Orthorhombic Tl2BiAsCl8 from first principles

Tl2BiAsCl8 was derived from TlSbI4 (Cmmm; itself a randomly generated crystal) by replacing Sb by Bi, then replacing I by Cl, then replacing 50% of the Bi by As in an ordered pattern.

Method
PBEsol: plane-wave DFT (GPAW), gave the structure
HSEsol: hybrid DFT (VASP), at the PBEsol geometry
SevenNet-l3i5: machine-learned potential, relaxed for itself

Computing times, on virtual CPUs of a shared server
Method | k-points | One run
PBEsol (GPAW) | 4×4×4 | 4.7 min on 2 CPUs
r2SCAN (VASP) | 4×4×4 | not given
HSEsol (VASP) | 2×2×2 | not given
SevenNet-l3i5 | n/a | under 1 s on 1 CPU
One run is the wall time to compute the 12-atom cell from scratch, at fixed geometry with those k-points, plus any analysis of its bands, orbitals and charges, which differs between methods.

A machine-learned potential finds that this structure, once disturbed, distorts and gains at least 22 meV per atom. Spin-orbit coupling is left out of the properties listed below, though the crystal holds Bi and Tl. In PBEsol, the valence edge lies off the points of symmetry and was only roughly located, which at times puts the hole mass 10% or more off.

Structure
The crystal is orthorhombic (Immm). Its primitive cell in extended XYZ format, in Å:
12
Lattice="4.8586 4.9476 3.9516 -4.8586 -4.9476 3.9516 4.8586 -4.9476 3.9516" pbc="T T T"
As 0 -4.948 3.952
Bi 4.859 0 3.952
Cl -2.429 -4.948 3.952
Cl 2.198 0 3.952
Cl 0 -3.18 5.785
Cl 4.859 1.768 6.07
Cl 0 -6.716 5.785
Cl 4.859 -1.768 6.07
Cl 2.429 -4.948 3.952
Cl 2.661 -4.948 7.903
Tl 0 0 1.886
Tl 0 0 6.017

Stability
At 0 K, SevenNet-l3i5 finds it unstable, with imaginary vibration at the zone centre (down to 95i cm⁻¹).

Properties
Band gap (eV): PBEsol gives 1.15, HSEsol gives 1.83
Formation energy (eV/atom): PBEsol gives −0.877, SevenNet-l3i5 gives −0.904
Volume per atom (Å³): PBEsol gives 31.66, SevenNet-l3i5 gives 34.89
Harmonic-mean electron mass (m_e): PBEsol gives 0.438
Harmonic-mean hole mass (m_e): PBEsol gives 0.49

In PBEsol the gap is nearly direct in this ordered cell; the valence edge is mainly Cl p and Tl s; the conduction edge is mainly Bi p and As p.